Relaxed structures from a DFT study of these cases:
- the reaction Hf* + NH3(g) → Hf(NH3)* at a top Hf atom (originally bonded to 6 F) on HfF4(100)
- the reaction Hf(NH3)* + 4 F* → Hf vacancy + HfF4(NH3)(g) at a top Hf atom (originally bonded to 6 F) on HfF4(100)
- the reaction Hf* + 4 F* → Hf vacancy + HfF4(g) at a top Hf atom (originally bonded to 6 F) on HfF4(100)
- the reaction Hf* + 4 F* + NH3(g) → Hf vacancy + HfF4(NH3)(g) at a top Hf atom (originally bonded to 6 F) on HfF4(100)
- the etch reaction HfF4(s) + NH3(g) → HfF4(NH3)(g) of bulk HfF4 (C2/c)
- a top Hf atom (originally bonded to 6 F) carrying 1 NH3 on HfF4(100)

They can include metastable forms and reference structures, such as a clean host or a free molecule. Learned potentials proposed many of the starting structures, and made any amorphous part.

A slab (F128H3Hf32N), relaxed in r2SCAN+rVV10 with the first 54 atoms held:
164
Lattice="12.5099 0 0 -3.1301 12.1119 0 0 0 32.5" pbc="T T F"
F 6.862 3.337 6
F -0.847 4.198 6.009
F -0.958 9.393 6
F 3.844 10.254 6.009
F 12.185 1.041 6.611
F 3.534 3.062 6.595
F 4.365 7.097 6.611
F 8.224 9.118 6.595
F 9.27 5.714 6.898
F 1.45 11.769 6.898
F 7.005 0.626 7.086
F -0.815 6.682 7.086
F 9.272 3.13 7.294
F 1.452 9.186 7.294
Hf 7.364 2.529 7.61
Hf 10.753 4.718 7.566
Hf -0.456 8.585 7.61
Hf 2.933 10.774 7.566
F 1.586 2.205 8.095
F 6.276 8.261 8.095
F 4.196 5.037 8.199
F 8.885 11.093 8.199
F 5.468 2.561 8.308
F 10.158 8.617 8.308
F 11.482 2.902 8.389
F 3.661 8.958 8.389
Hf -0.117 1.059 8.47
Hf 3.429 3.119 8.461
Hf 4.573 7.115 8.47
Hf 8.118 9.175 8.461
F 7.421 4.031 8.985
F -0.319 5.206 9.028
F -0.399 10.087 8.985
F 4.371 11.262 9.028
F 1.973 4.347 9.243
F 6.662 10.404 9.243
F 10.512 0.708 9.254
F 3.602 1.217 9.28
F 8.157 1.512 9.276
F 6.129 6.044 9.302
F 2.691 6.764 9.254
F 8.292 7.274 9.28
F 0.337 7.568 9.277
F -1.691 12.1 9.302
F 9.638 5.04 9.384
F 1.818 11.096 9.384
F 0.243 1.979 10.409
F 4.248 3.604 10.396
Hf 7.881 5.522 10.368
Hf 1.084 5.927 10.354
F 4.932 8.034 10.41
F 8.938 9.661 10.396
Hf 0.06 11.578 10.368
Hf 5.774 11.983 10.354
F 7.159 0.319 11.418
F 0.61 4.203 11.448
F 6.289 4.6 11.413
F 2.781 5.399 11.412
F -0.669 6.358 11.405
F -1.539 10.657 11.411
F 7.465 11.456 11.418
F 4.667 0.405 11.492
F 2.288 0.922 11.518
F 9.432 1.509 11.525
F 8.669 3.906 11.455
F 9.35 6.437 11.514
F 6.978 6.981 11.522
F 1.622 7.563 11.522
F 0.835 9.974 11.467
F 5.297 10.261 11.455
F 0.002 0.388 12.347
Hf 0.917 2.274 12.335
Hf 4.385 4.431 12.311
F 4.69 6.451 12.342
Hf 5.602 8.328 12.334
Hf 9.073 10.483 12.312
F 2.788 3.082 12.362
F 7.468 9.143 12.371
F 5.172 2.577 12.744
F 11.423 2.565 12.716
F 3.604 8.633 12.707
F 9.855 8.625 12.727
Hf 5.95 0.711 13.108
F 7.555 2.063 13.139
Hf 9.431 2.871 13.124
F 10.355 4.751 13.079
Hf 10.664 6.769 13.11
F -0.267 8.129 13.065
Hf 1.612 8.925 13.132
F 2.503 10.813 13.053
F 0.898 3.625 13.922
F 5.694 4.782 13.921
F -0.2 5.8 13.944
F 5.575 9.668 13.942
F -2.122 10.809 13.918
F 4.455 11.819 13.938
F 4.003 0.507 13.971
F 9.735 0.97 14.025
F 1.61 1.221 14.026
F 8.098 4.227 13.965
F 3.176 4.914 13.964
F 8.739 6.604 14.013
F 1.918 7.056 14.044
F 6.294 7.277 14.04
F 0.26 10.219 14.041
F 7.862 10.962 13.986
F 6.044 1.409 15.049
F -1.697 7.527 15.033
F 2.372 9.291 15.038
F 10.159 3.186 15.051
Hf 1.446 5.266 15.092
Hf 7.172 5.696 15.081
Hf 6.1 11.329 15.068
Hf -0.674 11.737 15.086
F 2.3 3.641 16.03
F 6.999 9.714 16.039
F 8.287 0.778 16.129
F 6.775 3.862 16.097
F -0.184 4.415 16.134
F -2.472 12.104 16.112
F 8.899 5.188 16.207
F 5.448 5.925 16.24
F 0.527 6.817 16.198
F -1.101 9.995 16.213
F 4.532 10.476 16.211
F 1.103 11.289 16.196
F 2.809 1.15 16.412
F 2.832 6.033 16.424
F 7.533 7.217 16.402
F 7.423 12.091 16.492
Hf 6.844 2.013 16.961
F 4.833 2.454 17.046
Hf 10.46 4.098 16.983
Hf -0.927 8.06 16.974
Hf 2.632 10.164 16.999
F 3.503 8.295 17.137
F 9.563 8.44 17.061
F 11.508 2.267 17.159
F 8.79 2.865 17.264
F 10.891 6.116 17.324
F 0.931 8.993 17.265
F 6.206 0.102 17.414
Hf 12.027 0.426 17.837
Hf 7.65 8.827 17.82
Hf 2.847 2.663 17.862
Hf 4.264 6.504 17.874
F 5.763 7.906 18.014
F 3.823 4.491 18.139
F 9.008 10.544 18.107
F 1.296 1.14 18.381
F 1.359 3.7 18.47
F 6.624 10.207 18.663
F 6.746 2.51 18.792
F -1.005 8.231 18.84
F 10.496 4.049 18.856
F 2.707 10.119 18.87
H 6.142 4.615 19.067
N 5.879 5.58 19.272
F 8.087 7.66 19.27
H 6.736 6.126 19.377
F 11.173 0.692 19.48
F 3.615 2.009 19.455
F 3.316 6.853 19.462
H 5.45 5.545 20.195

A slab (F128H3Hf32N), relaxed in r2SCAN+rVV10 with the first 54 atoms held:
164
Lattice="12.5099 0 0 -3.1301 12.1119 0 0 0 32.5" pbc="T T F"
F 6.862 3.337 6
F -0.847 4.198 6.009
F -0.958 9.393 6
F 3.844 10.254 6.009
F 12.185 1.041 6.611
F 3.534 3.062 6.595
F 4.365 7.097 6.611
F 8.224 9.118 6.595
F 9.27 5.714 6.898
F 1.45 11.769 6.898
F 7.005 0.626 7.086
F -0.815 6.682 7.086
F 9.272 3.13 7.294
F 1.452 9.186 7.294
Hf 7.364 2.529 7.61
Hf 10.753 4.718 7.566
Hf -0.456 8.585 7.61
Hf 2.933 10.774 7.566
F 1.586 2.205 8.095
F 6.276 8.261 8.095
F 4.196 5.037 8.199
F 8.885 11.093 8.199
F 5.468 2.561 8.308
F 10.158 8.617 8.308
F 11.482 2.902 8.389
F 3.661 8.958 8.389
Hf -0.117 1.059 8.47
Hf 3.429 3.119 8.461
Hf 4.573 7.115 8.47
Hf 8.118 9.175 8.461
F 7.421 4.031 8.985
F -0.319 5.206 9.028
F -0.399 10.087 8.985
F 4.371 11.262 9.028
F 1.973 4.347 9.243
F 6.662 10.404 9.243
F 10.512 0.708 9.254
F 3.602 1.217 9.28
F 8.157 1.512 9.276
F 6.129 6.044 9.302
F 2.691 6.764 9.254
F 8.292 7.274 9.28
F 0.337 7.568 9.277
F -1.691 12.1 9.302
F 9.638 5.04 9.384
F 1.818 11.096 9.384
F 0.243 1.979 10.409
F 4.248 3.604 10.396
Hf 7.881 5.522 10.368
Hf 1.084 5.927 10.354
F 4.932 8.034 10.41
F 8.938 9.661 10.396
Hf 0.06 11.578 10.368
Hf 5.774 11.983 10.354
F 7.158 0.311 11.418
F 0.61 4.203 11.448
F 6.285 4.602 11.422
F 2.78 5.4 11.415
F -0.666 6.353 11.41
F -1.535 10.654 11.409
F 7.471 11.458 11.409
F 4.67 0.4 11.496
F 2.29 0.92 11.519
F 9.429 1.509 11.525
F 8.657 3.908 11.454
F 9.35 6.448 11.504
F 6.978 6.978 11.525
F 1.622 7.57 11.514
F 0.839 9.98 11.476
F 5.302 10.259 11.454
F 0.008 0.389 12.344
Hf 0.914 2.274 12.333
Hf 4.386 4.428 12.316
Hf 5.604 8.325 12.337
Hf 9.075 10.485 12.306
F 2.783 3.082 12.357
F 4.689 6.45 12.35
F 7.471 9.141 12.371
F 11.419 2.565 12.709
F 3.602 8.634 12.705
F 9.852 8.627 12.727
F 5.165 2.576 12.757
Hf 5.956 0.709 13.113
F 7.549 2.067 13.126
Hf 9.426 2.876 13.125
F 10.345 4.752 13.052
Hf 10.653 6.769 13.106
F -0.269 8.122 13.058
Hf 1.611 8.92 13.131
F 2.499 10.811 13.082
F 0.887 3.627 13.921
F 5.68 4.785 13.948
F 5.582 9.663 13.936
F -2.114 10.814 13.918
F 4.471 11.818 13.93
F 3.996 0.505 13.964
F 9.731 0.99 14.032
F 1.609 1.23 14.03
F 8.085 4.217 13.99
F 3.169 4.898 13.965
F -0.238 5.796 13.978
F 8.737 6.584 14.015
F 1.901 7.043 14.025
F 7.866 10.987 13.957
F 6.29 7.27 14.052
F 0.263 10.196 14.07
F 10.18 3.216 15.037
F -1.716 7.569 15.021
F 2.401 9.261 15.047
F 6.056 1.387 15.052
Hf 1.444 5.261 15.087
Hf 7.158 5.696 15.113
Hf 6.118 11.323 15.065
Hf -0.671 11.748 15.085
F 7.061 9.734 15.995
F 0.675 0.008 16.121
F 8.306 0.763 16.14
F 2.281 3.63 16.052
F 6.758 3.865 16.141
F -0.157 4.424 16.174
F 8.88 5.181 16.214
F 0.517 6.825 16.19
F -1.103 10.023 16.241
F 4.553 10.446 16.192
F 1.111 11.289 16.176
F 5.437 5.952 16.312
F 2.832 1.151 16.422
F 2.822 6.034 16.387
F 7.573 7.237 16.392
F 10.578 0.007 16.458
Hf -0.938 8.07 16.943
Hf 6.886 1.999 16.984
Hf 10.461 4.11 16.973
Hf 2.644 10.182 16.97
F 11.499 2.284 17.115
F 4.872 2.395 17.088
F 9.589 8.465 17.135
F 3.532 8.317 17.23
F 0.944 8.989 17.216
F 8.81 2.878 17.271
F 10.865 6.13 17.269
F 6.225 0.058 17.376
Hf 12.019 0.459 17.824
Hf 7.628 8.842 17.845
Hf 2.916 2.676 17.865
Hf 4.235 6.515 17.923
F 5.832 7.827 18.024
F 3.982 4.476 18.066
F 8.978 10.591 18.125
F 1.256 1.289 18.34
F 6.523 10.261 18.513
F 1.547 3.857 18.574
F 6.856 2.211 18.843
F 10.598 4.064 18.841
H 1.601 7.383 18.77
F -0.8 8.059 18.827
F 2.615 10.092 18.854
H 1.752 5.752 18.986
N 2.244 6.648 19.052
F 3.611 1.935 19.447
F 8.203 7.989 19.422
F 11.151 0.754 19.455
F 4.801 6.274 19.712
H 2.439 6.795 20.04

A slab (F128H3Hf32N), relaxed in r2SCAN+rVV10 with the first 54 atoms held:
164
Lattice="12.5099 0 0 -3.1301 12.1119 0 0 0 32.5" pbc="T T F"
F 6.862 3.337 6
F -0.847 4.198 6.009
F -0.958 9.393 6
F 3.844 10.254 6.009
F 12.185 1.041 6.611
F 3.534 3.062 6.595
F 4.365 7.097 6.611
F 8.224 9.118 6.595
F 9.27 5.714 6.898
F 1.45 11.769 6.898
F 7.005 0.626 7.086
F -0.815 6.682 7.086
F 9.272 3.13 7.294
F 1.452 9.186 7.294
Hf 7.364 2.529 7.61
Hf 10.753 4.718 7.566
Hf -0.456 8.585 7.61
Hf 2.933 10.774 7.566
F 1.586 2.205 8.095
F 6.276 8.261 8.095
F 4.196 5.037 8.199
F 8.885 11.093 8.199
F 5.468 2.561 8.308
F 10.158 8.617 8.308
F 11.482 2.902 8.389
F 3.661 8.958 8.389
Hf -0.117 1.059 8.47
Hf 3.429 3.119 8.461
Hf 4.573 7.115 8.47
Hf 8.118 9.175 8.461
F 7.421 4.031 8.985
F -0.319 5.206 9.028
F -0.399 10.087 8.985
F 4.371 11.262 9.028
F 1.973 4.347 9.243
F 6.662 10.404 9.243
F 10.512 0.708 9.254
F 3.602 1.217 9.28
F 8.157 1.512 9.276
F 6.129 6.044 9.302
F 2.691 6.764 9.254
F 8.292 7.274 9.28
F 0.337 7.568 9.277
F -1.691 12.1 9.302
F 9.638 5.04 9.384
F 1.818 11.096 9.384
F 0.243 1.979 10.409
F 4.248 3.604 10.396
Hf 7.881 5.522 10.368
Hf 1.084 5.927 10.354
F 4.932 8.034 10.41
F 8.938 9.661 10.396
Hf 0.06 11.578 10.368
Hf 5.774 11.983 10.354
F 7.158 0.311 11.418
F 0.609 4.203 11.448
F 6.286 4.601 11.421
F 2.78 5.401 11.416
F -0.666 6.354 11.41
F -1.535 10.654 11.409
F 7.471 11.458 11.409
F 4.669 0.4 11.496
F 2.289 0.92 11.519
F 9.429 1.509 11.524
F 8.659 3.908 11.454
F 9.35 6.447 11.505
F 6.978 6.978 11.525
F 1.622 7.57 11.515
F 0.838 9.978 11.476
F 5.302 10.259 11.454
F 0.007 0.389 12.344
Hf 0.914 2.275 12.333
Hf 4.386 4.428 12.316
F 4.689 6.449 12.35
Hf 5.604 8.325 12.336
Hf 9.075 10.485 12.306
F 2.784 3.082 12.357
F 7.471 9.141 12.37
F 11.419 2.566 12.71
F 3.603 8.634 12.705
F 9.853 8.628 12.727
F 5.166 2.576 12.757
Hf 5.956 0.709 13.113
F 7.549 2.067 13.125
Hf 9.425 2.876 13.124
F 10.345 4.752 13.055
Hf 10.653 6.769 13.106
F -0.269 8.123 13.061
Hf 1.611 8.921 13.131
F 2.499 10.811 13.08
F 0.888 3.626 13.923
F 5.68 4.785 13.948
F 5.583 9.664 13.936
F -2.115 10.814 13.918
F 4.47 11.819 13.931
F 3.997 0.506 13.966
F 9.73 0.988 14.03
F 1.61 1.229 14.03
F 8.085 4.218 13.988
F 3.17 4.896 13.968
F -0.234 5.797 13.975
F 8.735 6.586 14.013
F 1.904 7.043 14.025
F 7.867 10.985 13.957
F 6.289 7.271 14.052
F 0.263 10.198 14.068
F 10.177 3.212 15.038
F -1.718 7.564 15.023
F 2.4 9.263 15.047
F 6.059 1.39 15.05
Hf 1.445 5.262 15.087
Hf 7.159 5.698 15.111
Hf 6.118 11.323 15.064
Hf -0.671 11.747 15.085
F 7.06 9.734 15.995
F 0.676 0.006 16.122
F 8.308 0.764 16.141
F 2.275 3.63 16.059
F 6.761 3.868 16.14
F -0.16 4.427 16.171
F 8.883 5.183 16.21
F 0.516 6.826 16.189
F -1.104 10.02 16.238
F 4.553 10.446 16.192
F 1.109 11.289 16.177
F 5.436 5.954 16.31
F 2.829 1.149 16.426
F 2.821 6.033 16.388
F 7.574 7.237 16.394
F 10.582 0.008 16.452
Hf -0.939 8.07 16.943
Hf 6.886 2 16.981
Hf 10.461 4.11 16.972
Hf 2.644 10.183 16.97
F 11.505 2.286 17.108
F 4.871 2.4 17.076
F 9.589 8.467 17.139
F 3.532 8.318 17.229
F 0.944 8.988 17.216
F 8.809 2.879 17.273
F 10.864 6.13 17.274
F 6.223 0.059 17.373
Hf 12.016 0.461 17.823
Hf 7.627 8.844 17.846
Hf 2.921 2.675 17.867
Hf 4.235 6.516 17.923
F 5.832 7.828 18.024
F 3.985 4.475 18.064
F 8.977 10.594 18.13
F 1.253 1.289 18.35
F 6.52 10.263 18.511
F 1.558 3.853 18.591
F 6.851 2.21 18.84
F 10.602 4.058 18.84
H 1.594 7.368 18.754
F -0.799 8.06 18.828
F 2.616 10.093 18.854
H 1.767 5.745 19.008
N 2.248 6.649 19.053
F 11.103 0.753 19.429
F 3.64 1.928 19.435
F 8.197 7.992 19.425
F 4.803 6.273 19.711
H 2.442 6.823 20.036
